Relaxed structures from a DFT study of the aqueous cleavage of the Si-Si bond of SiF-Si under the dimer of a nine-atom cage cut from Si(100) and capped with H (a cluster model of silicon) by HF; 3 further explicit waters

They can include metastable forms and fragments. Learned potentials proposed many of the starting structures.

The reactants' complex (2 F, 20 H, 3 O and 9 Si atoms, singlet), relaxed in B3LYP-D4 in a continuum of water:
34
pbc="F F F"
F 1.802 -0.946 1.909
Si 0.354 -0.211 1.57
Si 0.53 2.128 1.406
Si -1.346 2.538 0.046
Si -0.97 1.02 -1.707
Si -0.553 -0.957 -0.498
Si -2.691 -1.747 0.092
Si -3.206 -0.343 1.904
Si -3.299 1.9 1.195
Si -1.274 -0.673 3.205
F 3.16 -2.979 -1.695
O 2.243 -1.05 -3.493
O 3.027 0.801 -1.612
O 3.776 -1.274 -0.11
H 0.463 2.789 2.736
H 1.781 2.543 0.716
H -1.447 3.959 -0.39
H 0.191 1.443 -2.532
H -2.152 0.864 -2.596
H 0.306 -1.953 -1.189
H -3.653 -1.646 -1.038
H -2.645 -3.162 0.553
H -4.457 -0.713 2.622
H -3.49 2.78 2.381
H -4.474 2.081 0.297
H -1.162 0.225 4.384
H -1.194 -2.089 3.656
H 3.418 -2.278 -0.984
H 1.28 -1.1 -3.6
H 2.477 -1.833 -2.954
H 3.74 1.349 -1.973
H 2.717 0.241 -2.367
H 3.557 -0.431 -0.602
H 3.188 -1.275 0.667

The products' complex (2 F, 20 H, 3 O and 9 Si atoms, singlet), relaxed in B3LYP-D4 in a continuum of water:
34
pbc="F F F"
F -0.12 0.679 -3.287
Si 0.371 0.511 -1.734
Si 2.096 -1.037 -1.308
Si 1.329 -2.092 0.657
Si -1.013 -1.854 0.74
Si -1.33 0.308 -0.118
Si -0.686 1.767 1.607
Si 1.578 1.433 2.16
Si 2.102 -0.836 2.482
Si 2.11 2.658 4.088
F 1.011 2.012 -1.523
O -0.558 -1.959 -2.426
O -3.245 -1.661 -2.816
O -2.933 0.824 -3.965
H 3.376 -0.321 -1.051
H 2.299 -1.984 -2.433
H 1.779 -3.51 0.741
H -1.459 -1.899 2.16
H -1.754 -2.901 -0.005
H -2.691 0.596 -0.643
H -0.88 3.19 1.214
H -1.515 1.507 2.817
H 2.407 1.924 1.024
H 3.577 -0.965 2.649
H 1.455 -1.312 3.737
H 1.825 4.106 3.898
H 3.547 2.503 4.439
H -0.191 -2.107 -3.31
H 1.291 2.164 5.226
H -1.975 0.93 -3.833
H -3.237 -0.746 -3.191
H -3.698 -1.58 -1.963
H -1.537 -1.904 -2.567
H -3.332 1.555 -3.467

An intermediate (2 F, 20 H, 3 O and 9 Si atoms, singlet), relaxed in B3LYP-D4 in a continuum of water:
34
pbc="F F F"
F -0.803 1.27 -1.677
Si 0.647 1.061 -0.503
Si 1.809 0.025 -2.281
Si 1.578 -2.247 -1.695
Si -0.631 -2.347 -0.904
Si -0.666 -0.569 0.634
Si 0.455 -1.37 2.536
Si 2.684 -1.164 1.837
Si 3.044 -2.689 0.087
Si 2.562 1.039 1.018
F 0.443 2.72 -0.249
O -4.678 0.701 -0.237
O -2.941 2.425 -1.027
O -1.883 3.751 0.894
H 1.242 0.254 -3.641
H 3.252 0.394 -2.333
H 1.85 -3.182 -2.826
H -0.972 -3.668 -0.304
H -1.584 -2.103 -2.025
H -2.058 -0.115 0.919
H 0.035 -2.753 2.897
H 0.212 -0.504 3.726
H 3.668 -1.407 2.932
H 2.854 -4.087 0.571
H 4.449 -2.583 -0.4
H 2.377 1.897 2.234
H 3.876 1.461 0.438
H -2.111 1.929 -1.338
H -3.629 1.732 -0.717
H -5.206 0.343 -0.97
H -2.626 2.968 -0.213
H -4.222 -0.068 0.145
H -0.963 3.486 0.694
H -2.066 3.398 1.779

An intermediate (2 F, 20 H, 3 O and 9 Si atoms, singlet), relaxed in B3LYP-D4 in a continuum of water:
34
pbc="F F F"
F 0.277 -1.779 -3.153
Si 0.379 -0.621 -1.989
Si 2.667 -0.064 -1.877
Si 3.271 -1.118 0.149
Si 1.719 -2.882 0.311
Si -0.325 -1.767 -0.053
Si -0.774 -0.539 1.895
Si 0.845 1.138 2.141
Si 2.983 0.178 2.089
Si 0.431 2.54 0.289
F -0.665 0.475 -2.634
O -2.783 3.079 -0.081
O -3.162 1.2 -1.68
O -4.142 -0.821 -0.453
H 3.361 -0.768 -2.995
H 2.97 1.383 -1.973
H 4.672 -1.621 0.051
H 1.762 -3.538 1.646
H 1.954 -3.92 -0.731
H -1.426 -2.698 -0.436
H -0.84 -1.538 3.001
H -2.134 0.067 1.785
H 0.649 1.743 3.497
H 4.006 1.265 2.096
H 3.313 -0.719 3.24
H 0.647 1.343 -0.642
H 1.82 3.135 0.127
H -2.283 0.959 -2.045
H -3.183 2.89 0.785
H -1.786 3.077 0.085
H -3.53 0.377 -1.184
H -3.015 1.99 -0.981
H -3.913 -0.788 0.49
H -3.768 -1.659 -0.771
